Relaxed point defects in YSiTe3 (R-3)

Each is one defect in a periodic cell, named by the atoms that it adds and removes. Nearby atoms may have rearranged, and its site needn't be the most stable one. Unless it was free, the lattice is the bulk crystal's, which may come from another functional.

Si in place of one Y atom (Si11Te30Y9, charge -1), relaxed in r2SCAN+rVV10:
50
Lattice="0 -8.3816 -7.2597 10.8881 -6.2862 0 -3.6294 -10.477 7.2597" pbc="T T T"
Y 3.621 -10.476 -7.257
Y 7.241 -12.588 -7.235
Si 0.004 -8.376 -6.103
Te 9.709 -16.755 -5.329
Te 6.035 -14.692 -5.278
Te 2.437 -12.582 -5.313
Te 9.695 -12.582 -5.313
Te 6.056 -10.449 -5.323
Te 2.408 -8.365 -5.332
Te 4.838 -16.791 -1.954
Te 8.497 -18.875 -1.945
Te 1.215 -14.64 -1.945
Te 8.533 -14.642 -1.925
Te 4.857 -12.556 -1.919
Te 8.453 -10.496 -1.927
Te 1.146 -10.427 -1.905
Te 4.842 -8.351 -1.924
Te 1.191 -6.372 -1.857
Si 3.629 -18.863 -1.16
Si 7.272 -12.606 -1.161
Si 0.017 -12.539 -1.163
Si 3.59 -6.303 -1.122
Y 7.264 -20.95 -0.001
Y 0.007 -16.745 -0.02
Y 7.322 -16.739 -0.022
Y 3.647 -14.664 -0.018
Y 3.568 -10.441 -0.003
Si 0 -8.361 -0.024
Y 7.26 -8.395 0.026
Y 0.002 -4.24 0.004
Si 3.64 -18.851 1.145
Si 7.297 -12.578 1.139
Si -0.007 -12.532 1.139
Si 3.611 -6.313 1.179
Te 6.043 -18.844 1.916
Te 2.429 -16.776 1.929
Te 6.067 -14.654 1.916
Te -1.189 -14.643 1.919
Te 2.403 -12.582 1.915
Te 6.054 -10.512 1.924
Te -1.159 -10.434 1.891
Te 2.31 -8.339 1.869
Te -1.188 -6.362 1.872
Te 4.849 -16.764 5.343
Te 1.186 -14.689 5.346
Te -2.436 -12.564 5.318
Te 4.827 -12.572 5.329
Te 1.224 -10.482 5.325
Te -2.434 -8.408 5.323
Si 7.256 -16.775 6.112

Si in place of one Te atom (Si11Te29Y10, charge +2), loosely relaxed in r2SCAN+rVV10:
50
Lattice="0 -8.3816 -7.2597 10.8881 -6.2862 0 -3.6294 -10.477 7.2597" pbc="T T T"
Si 10.464 -14.639 -6.194
Te 6.093 -14.627 -5.291
Te 2.518 -12.463 -5.29
Te 6.129 -10.431 -5.302
Te 9.608 -16.759 -5.191
Te 9.656 -12.507 -5.192
Te 1.328 -14.599 -2.045
Te 8.542 -18.915 -1.891
Te 4.965 -16.789 -1.946
Te 8.527 -14.637 -1.883
Te 4.937 -12.506 -1.915
Te 1.24 -10.469 -1.91
Te 4.759 -8.36 -1.933
Te 1.219 -6.219 -1.856
Te 8.529 -10.477 -1.843
Si 3.779 -18.873 -1.182
Si 0.068 -12.579 -1.153
Si 7.321 -12.573 -1.078
Si 3.626 -6.253 -1.11
Y 0.241 -16.695 -0.201
Y 3.683 -23.055 0.002
Y 0.234 -20.959 -0.01
Y 7.361 -16.768 0.032
Y 3.767 -14.648 -0.037
Y 7.307 -20.903 0.122
Y 3.64 -10.474 0.053
Y 0.054 -8.398 0.073
Y 7.185 -8.426 0.054
Si -1.866 -18.828 0.174
Y -0.017 -4.256 0.207
Si 3.725 -18.859 1.125
Si 0.106 -12.647 1.153
Si 7.288 -12.576 1.231
Si 3.691 -6.21 1.191
Te 2.423 -16.803 1.827
Te -1.079 -14.789 1.899
Te 2.493 -12.634 1.946
Te 6.097 -18.824 2.015
Te 6.121 -14.694 1.997
Te -1.114 -10.592 1.989
Te 6.051 -10.513 2.014
Te 2.496 -8.296 1.979
Te -1.218 -6.371 2.08
Te 4.373 -16.831 5.028
Te 1.391 -10.512 5.24
Te 1.187 -14.645 5.296
Te 4.962 -12.602 5.333
Te -2.552 -8.626 5.534
Te -2.534 -12.386 5.607
Si 6.575 -16.803 6.045

Si in place of one Te atom (Si11Te29Y10, charge +4), loosely relaxed in r2SCAN+rVV10:
50
Lattice="0 -8.3816 -7.2597 10.8881 -6.2862 0 -3.6294 -10.477 7.2597" pbc="T T T"
Y 7.401 -12.533 -7.092
Si -0.06 -8.509 -5.911
Te 2.428 -12.381 -5.483
Te 5.999 -10.362 -5.324
Te 9.472 -16.871 -5.161
Te 6.059 -14.66 -5.218
Te 9.864 -12.632 -5.116
Si 1.102 -10.264 -4.576
Te 1.362 -14.531 -2.11
Te 8.436 -18.904 -1.958
Te 4.885 -16.767 -1.96
Te 4.861 -12.522 -1.996
Te 1.11 -10.421 -1.954
Te 8.404 -10.412 -1.994
Te 4.738 -8.311 -2.043
Te 1.261 -6.218 -1.982
Te 8.449 -14.602 -1.937
Si 3.691 -18.842 -1.154
Si -0.062 -12.646 -1.226
Si 7.249 -12.516 -1.171
Si 3.64 -6.189 -1.19
Y 0.201 -16.5 -0.174
Y 7.089 -8.374 -0.102
Y -0.059 -4.136 -0.145
Y 7.279 -16.751 0.013
Y 3.776 -14.625 -0.005
Y 3.677 -10.468 -0.043
Y -0.075 -8.202 0.02
Y 7.295 -20.939 0.077
Si 3.668 -18.797 1.149
Si 0.089 -12.484 1.089
Si 7.246 -12.522 1.139
Si 3.763 -6.481 1.126
Te 2.435 -16.721 1.906
Te -1.092 -14.582 1.897
Te 2.473 -12.514 1.881
Te 6.017 -10.453 1.937
Te -1.129 -10.432 1.885
Te 2.393 -8.387 1.933
Te -1.227 -6.154 1.927
Te 6.052 -18.839 1.982
Te 6.134 -14.624 1.983
Te 1.445 -14.747 5.28
Te -2.329 -12.557 5.261
Te 1.277 -10.366 5.29
Te 4.863 -12.585 5.372
Te 5.018 -16.76 5.534
Te -2.376 -8.448 5.464
Si 7.441 -16.85 6.261
Y 0.233 -12.625 6.988

Si in place of one Te atom (Si11Te29Y10, charge -2), loosely relaxed in r2SCAN+rVV10:
50
Lattice="0 -8.3816 -7.2597 10.8881 -6.2862 0 -3.6294 -10.477 7.2597" pbc="T T T"
Y 3.545 -10.358 -7.177
Si 0.321 -8.366 -6.044
Si 2.492 -8.356 -5.473
Te 9.697 -16.709 -5.414
Te 9.677 -12.642 -5.388
Te 6.017 -14.667 -5.342
Te 2.414 -12.571 -5.303
Te 6.08 -10.476 -5.334
Te 8.453 -14.658 -1.956
Te 1.196 -10.502 -1.965
Te 8.454 -10.501 -1.956
Te 4.819 -8.35 -1.961
Te 1.214 -6.291 -1.954
Te 8.482 -18.866 -1.914
Te 4.83 -16.785 -1.932
Te 1.176 -14.676 -1.924
Te 4.845 -12.585 -1.93
Si 3.622 -18.879 -1.158
Si 0.004 -12.59 -1.151
Si 7.254 -12.574 -1.171
Si 3.621 -6.265 -1.175
Y 7.28 -21.029 0.022
Y 7.252 -16.78 -0.006
Y 3.59 -14.693 -0.001
Y 3.628 -10.461 -0.031
Y 0.004 -8.383 -0.027
Y 7.288 -8.351 -0.022
Y 0.008 -4.143 -0.015
Y -0.06 -16.886 0.083
Si 7.262 -12.57 1.134
Si 3.614 -6.254 1.134
Si 3.638 -18.871 1.152
Si -0.01 -12.588 1.156
Te 6.05 -18.868 1.916
Te 2.47 -16.782 1.948
Te 6.052 -14.647 1.909
Te 2.409 -12.563 1.908
Te -1.204 -10.485 1.922
Te 6.052 -10.492 1.909
Te 2.421 -8.362 1.907
Te -1.222 -6.291 1.899
Te -1.18 -14.68 1.957
Te 4.855 -16.757 5.33
Te -2.434 -12.565 5.284
Te 4.857 -12.554 5.313
Te 1.243 -10.483 5.309
Te -2.416 -8.392 5.294
Te 1.167 -14.642 5.351
Si 7.295 -16.765 6.182
Y 3.631 -14.672 7.236

Si in place of one Te atom (Si11Te29Y10, charge +1, atomic moments summing to 0.5 μB), loosely relaxed in r2SCAN+rVV10:
50
Lattice="0 -8.3816 -7.2597 10.8881 -6.2862 0 -3.6294 -10.477 7.2597" pbc="T T T"
Y 7.385 -12.635 -7.242
Si 1.969 -8.701 -6.528
Si 10.601 -14.633 -6.108
Te 9.546 -16.756 -5.288
Te 6.075 -14.669 -5.32
Te 2.508 -12.533 -5.32
Te 6.191 -10.5 -5.269
Te 9.72 -12.496 -5.174
Te 1.236 -14.643 -1.994
Te 4.772 -8.395 -1.971
Te 8.496 -18.848 -1.922
Te 4.884 -16.782 -1.924
Te 8.499 -14.643 -1.923
Te 4.887 -12.564 -1.918
Te 1.214 -10.486 -1.931
Te 8.516 -10.483 -1.899
Te 1.228 -6.221 -1.895
Si 0.015 -12.58 -1.163
Si 3.702 -18.871 -1.144
Si 7.29 -12.573 -1.131
Si 3.637 -6.297 -1.141
Y 0.052 -16.775 -0.131
Y 0.34 -21.076 -0.005
Y 7.305 -16.742 0.017
Y 3.658 -14.681 0.003
Y 3.625 -10.498 0.015
Y 0.028 -8.375 0.023
Y 7.189 -8.407 -0.034
Y 7.288 -20.892 0.052
Y 0 -4.197 0.117
Si 0.055 -12.609 1.145
Si 3.678 -18.854 1.165
Si 7.267 -12.555 1.174
Si 3.671 -6.267 1.164
Te 2.369 -16.819 1.903
Te -1.14 -14.72 1.913
Te 6.075 -14.651 1.95
Te 2.444 -12.6 1.947
Te 2.457 -8.342 1.948
Te 6.075 -18.813 1.982
Te -1.151 -10.535 1.955
Te 6.043 -10.489 1.962
Te -1.224 -6.306 1.982
Te 4.648 -16.791 5.125
Te 1.293 -14.749 5.286
Te 4.887 -12.58 5.343
Te 1.323 -10.51 5.285
Te -2.532 -8.353 5.332
Te -2.375 -12.291 5.74
Si 6.922 -16.559 6.119

Si in place of one Te atom (Si11Te29Y10, charge +3, atomic moments summing to 0.5 μB), relaxed in r2SCAN+rVV10:
50
Lattice="0 -8.3816 -7.2597 10.8881 -6.2862 0 -3.6294 -10.477 7.2597" pbc="T T T"
Y 7.343 -12.546 -7.148
Si -0.126 -8.343 -5.846
Te 2.52 -12.61 -5.389
Te 6.09 -14.714 -5.292
Te 6.038 -10.38 -5.301
Te 9.52 -16.817 -5.168
Te 9.733 -12.492 -5.109
Si 1.181 -10.064 -4.697
Te 1.34 -14.545 -2.106
Te 4.811 -8.353 -2.101
Te 8.435 -18.88 -1.982
Te 4.844 -16.782 -1.966
Te 8.466 -14.625 -1.951
Te 4.916 -12.543 -2.012
Te 8.52 -10.451 -1.951
Te 1.154 -10.396 -2.024
Te 1.285 -6.221 -1.953
Si -0.049 -12.601 -1.278
Si 7.297 -12.53 -1.172
Si 3.684 -6.276 -1.183
Si 3.649 -18.855 -1.145
Y 0.175 -16.513 -0.175
Y 3.709 -10.467 -0.09
Y 7.156 -8.386 -0.129
Y 7.269 -16.744 -0.01
Y 3.757 -14.616 -0.032
Y -0.041 -8.245 0.007
Y 0.018 -4.183 0
Y 7.27 -20.909 0.054
Si 0.084 -12.468 1.044
Si 7.268 -12.54 1.137
Si 3.729 -6.433 1.129
Si 3.659 -18.797 1.157
Te 2.463 -12.509 1.847
Te 2.427 -16.71 1.894
Te -1.104 -14.558 1.87
Te 6.051 -10.458 1.908
Te -1.149 -10.445 1.885
Te 2.433 -8.442 1.888
Te 6.051 -18.811 1.977
Te 6.11 -14.627 1.958
Te -1.225 -6.23 1.971
Te 1.352 -14.719 5.304
Te 4.844 -12.567 5.35
Te -2.376 -12.525 5.423
Te 1.214 -10.455 5.363
Te 4.983 -16.727 5.458
Te -2.411 -8.431 5.466
Si 7.349 -16.783 6.331
Y 0.154 -12.691 7.163

Si in place of one Te atom (Si11Te29Y10, charge -1, atomic moments summing to 0.4 μB), relaxed in r2SCAN+rVV10:
50
Lattice="0 -8.3816 -7.2597 10.8881 -6.2862 0 -3.6294 -10.477 7.2597" pbc="T T T"
Y 3.609 -10.435 -7.233
Si 0.156 -8.383 -5.988
Si 2.412 -8.361 -5.639
Te 9.663 -16.737 -5.357
Te 6.018 -14.668 -5.341
Te 2.423 -12.573 -5.315
Te 9.654 -12.621 -5.324
Te 6.073 -10.462 -5.325
Te 8.45 -14.656 -1.954
Te 1.193 -10.488 -1.961
Te 4.815 -8.364 -1.97
Te 1.219 -6.288 -1.963
Te 8.482 -18.879 -1.917
Te 4.832 -16.785 -1.937
Te 1.206 -14.646 -1.949
Te 4.851 -12.577 -1.944
Te 8.458 -10.493 -1.946
Si 3.634 -18.875 -1.156
Si 0.003 -12.578 -1.159
Si 7.255 -12.573 -1.168
Si 3.62 -6.283 -1.17
Y 7.281 -21.012 0.037
Y 0.002 -16.812 0.022
Y 7.258 -16.777 -0.006
Y 3.623 -14.675 -0.004
Y 3.624 -10.469 -0.025
Y -0.005 -8.378 -0.019
Y 7.262 -8.363 -0.021
Y 0.01 -4.157 -0.013
Si 0.001 -12.574 1.15
Si 7.262 -12.566 1.137
Si 3.616 -6.266 1.138
Si 3.648 -18.863 1.151
Te 6.053 -18.863 1.931
Te 2.465 -16.78 1.944
Te -1.166 -14.672 1.944
Te 6.063 -14.648 1.921
Te 2.413 -12.567 1.914
Te -1.203 -10.486 1.93
Te 6.05 -10.492 1.919
Te 2.42 -8.363 1.912
Te -1.224 -6.282 1.912
Te 4.892 -16.758 5.343
Te 1.2 -14.683 5.328
Te -2.431 -12.552 5.299
Te 4.862 -12.557 5.32
Te 1.248 -10.488 5.302
Te -2.428 -8.408 5.321
Si 7.295 -16.771 6.212
Y 3.636 -14.669 7.251

Te in place of one Si atom (Si9Te31Y10, charge -2), loosely relaxed in r2SCAN+rVV10:
50
Lattice="0 -8.3816 -7.2597 10.8881 -6.2862 0 -3.6294 -10.477 7.2597" pbc="T T T"
Y 7.314 -12.536 -7.122
Y 3.476 -10.324 -7.122
Te 0.512 -9.255 -5.728
Te 5.996 -14.69 -5.306
Te 2.428 -12.593 -5.292
Te 9.6 -12.48 -5.321
Te 6.052 -10.404 -5.311
Te 3.041 -7.99 -5.263
Te 1.254 -14.563 -2.066
Te 4.805 -16.803 -1.989
Te 8.427 -14.638 -2.014
Te 4.881 -12.515 -2.018
Te 1.121 -10.453 -2.03
Te 8.479 -10.459 -1.974
Te 4.795 -8.266 -1.955
Te 8.416 -18.968 -1.892
Te 1.189 -6.161 -1.918
Si 3.614 -18.889 -1.162
Si -0.046 -12.557 -1.232
Si 7.278 -12.531 -1.208
Si 3.598 -6.173 -1.153
Y 7.245 -16.789 -0.067
Y 0.119 -16.653 -0.13
Y 3.671 -14.609 -0.106
Y 3.57 -10.438 -0.134
Y -0.036 -8.301 -0.102
Y 7.148 -8.434 -0.008
Y 7.2 -21.065 0.146
Y -0.044 -4.009 0.108
Si 3.646 -18.828 1.147
Si 7.238 -12.582 1.101
Si -0.007 -12.543 1.072
Si 3.623 -6.271 1.148
Te 2.402 -12.531 1.816
Te -1.194 -10.455 1.842
Te 2.385 -8.369 1.845
Te 6.04 -18.775 1.926
Te 2.578 -16.644 1.875
Te 6.052 -14.664 1.866
Te -1.131 -14.625 1.893
Te 5.858 -10.599 1.878
Te -1.252 -6.373 1.894
Te 9.108 -8.863 2.078
Te -2.392 -12.614 5.184
Te 4.835 -12.572 5.329
Te 1.227 -10.5 5.285
Te 1.209 -14.574 5.423
Te 4.933 -16.799 5.527
Te -2.467 -8.512 5.477
Si 7.344 -16.951 6.303

Te in place of one Si atom (Si9Te31Y10, charge -1, atomic moments summing to 0.6 μB), loosely relaxed in r2SCAN+rVV10:
50
Lattice="0 -8.3816 -7.2597 10.8881 -6.2862 0 -3.6294 -10.477 7.2597" pbc="T T T"
Y 7.255 -12.544 -7.168
Y 3.516 -10.359 -7.149
Te 0.477 -9.178 -5.801
Te 5.988 -14.681 -5.308
Te 2.42 -12.583 -5.293
Te 9.564 -12.505 -5.282
Te 6.088 -10.399 -5.296
Te 9.145 -17.195 -5.152
Te 3.064 -8.048 -5.23
Te 1.246 -14.577 -2.064
Te 4.812 -16.799 -1.992
Te 8.428 -14.642 -2.005
Te 4.877 -12.513 -2.022
Te 1.122 -10.454 -2.035
Te 8.474 -10.459 -1.957
Te 8.419 -18.962 -1.89
Te 4.81 -8.274 -1.947
Te 1.189 -6.179 -1.924
Si 3.622 -18.88 -1.169
Si -0.039 -12.561 -1.23
Si 7.269 -12.54 -1.203
Si 3.594 -6.189 -1.155
Y 7.246 -16.778 -0.057
Y 0.129 -16.657 -0.114
Y 3.674 -14.605 -0.11
Y 3.564 -10.442 -0.129
Y -0.035 -8.315 -0.089
Y 7.142 -8.433 0.007
Y 7.205 -21.037 0.132
Y -0.049 -4.038 0.101
Si 3.664 -18.813 1.139
Si 7.235 -12.582 1.105
Si -0.001 -12.541 1.076
Si 3.611 -6.27 1.147
Te 2.407 -12.54 1.826
Te 6.046 -18.788 1.947
Te 2.577 -16.649 1.887
Te 6.047 -14.661 1.88
Te -1.133 -14.63 1.895
Te 5.879 -10.585 1.892
Te -1.195 -10.462 1.86
Te 2.387 -8.368 1.856
Te -1.257 -6.365 1.903
Te -2.387 -12.617 5.184
Te 4.836 -12.574 5.333
Te 1.229 -10.499 5.292
Te 1.188 -14.588 5.382
Te 4.916 -16.79 5.51
Te -2.465 -8.49 5.468
Si 7.334 -16.93 6.226

Te in place of one Y atom (Si20Te61Y19, charge +1), relaxed in r2SCAN+rVV10:
100
Lattice="-7.2587 12.5724 0 3.6294 -2.0954 14.5193 10.8881 10.477 -7.2597" pbc="T T T"
Si 10.893 10.476 -6.11
Si 7.261 16.769 -6.101
Te 9.697 12.556 -5.331
Te 6.06 14.692 -5.326
Te 6.066 18.853 -5.325
Te 2.436 20.969 -5.334
Te 1.228 18.864 -1.951
Te 1.226 6.288 -1.941
Te 4.816 8.358 -1.941
Te 1.198 10.487 -1.934
Te 8.475 10.484 -1.939
Te -2.394 12.578 -1.94
Te 4.88 12.568 -1.948
Te 1.215 14.642 -1.933
Te 8.476 14.652 -1.939
Te -2.436 16.773 -1.934
Te 4.835 16.802 -1.937
Te 4.837 20.95 -1.926
Si 3.62 6.275 -1.153
Si 0.002 12.567 -1.155
Si 7.273 12.583 -1.165
Si 3.613 18.863 -1.156
Y -0.003 4.19 -0.006
Y -0.006 8.378 -0.001
Y 7.227 8.355 -0.01
Y -3.624 10.479 -0.004
Y 3.618 10.471 -0.003
Te 10.882 10.473 -0.017
Y -3.638 14.662 -0.009
Y 3.634 14.666 -0.004
Y -0.007 16.747 -0.01
Y 7.262 16.761 -0.002
Si 7.253 12.54 1.136
Si 0.004 12.572 1.148
Si 3.65 18.862 1.145
Si 3.624 6.285 1.151
Te 2.426 4.203 1.932
Te -1.229 6.28 1.938
Te 6.026 6.268 1.933
Te 2.433 8.366 1.929
Te 9.693 8.379 1.917
Te -1.193 10.496 1.932
Te 6.064 10.474 1.928
Te 9.669 12.543 1.919
Te -4.856 12.569 1.935
Te 2.407 12.578 1.929
Te -1.2 14.649 1.923
Te 6.086 14.631 1.925
Te 2.436 16.799 1.927
Te 6.037 18.854 1.941
Te 1.215 2.087 5.328
Te 4.803 4.16 5.333
Te 1.207 6.31 5.33
Te 8.447 6.301 5.328
Te -2.398 8.38 5.322
Te 4.859 8.38 5.331
Te 12.114 8.381 5.331
Te 1.199 10.459 5.33
Te 8.456 10.453 5.335
Te -2.437 12.576 5.334
Te 4.826 12.583 5.332
Te 1.228 14.674 5.329
Te 8.495 14.657 5.304
Te 4.831 16.738 5.326
Si 3.632 2.074 6.117
Si 0.001 8.387 6.113
Si 7.256 8.38 6.119
Si 3.629 14.664 6.11
Y 0.004 4.224 7.265
Y 7.255 4.187 7.267
Y 3.636 6.295 7.273
Y 10.893 6.277 7.257
Y -3.596 10.463 7.272
Y 3.633 10.478 7.266
Y 10.887 10.476 7.266
Y 0.014 12.571 7.263
Y 7.261 12.569 7.259
Y 7.266 16.755 7.253
Si 3.606 2.106 8.418
Si 0.007 8.383 8.417
Si 7.264 8.381 8.424
Si 3.635 14.666 8.413
Te 2.392 0.012 9.191
Te 5.999 2.071 9.203
Te 2.414 4.176 9.204
Te 9.684 4.168 9.19
Te -1.21 6.311 9.196
Te 6.062 6.302 9.199
Te 2.399 8.378 9.207
Te 9.667 8.37 9.203
Te -1.186 10.463 9.206
Te 6.065 10.46 9.195
Te 2.432 12.591 9.197
Te 6.034 14.662 9.195
Te 4.813 -0.025 12.57
Te 1.191 2.112 12.597
Te 1.195 6.266 12.587
Te -2.431 8.394 12.588
Si -0.003 4.192 13.373
Si -3.633 10.469 13.366
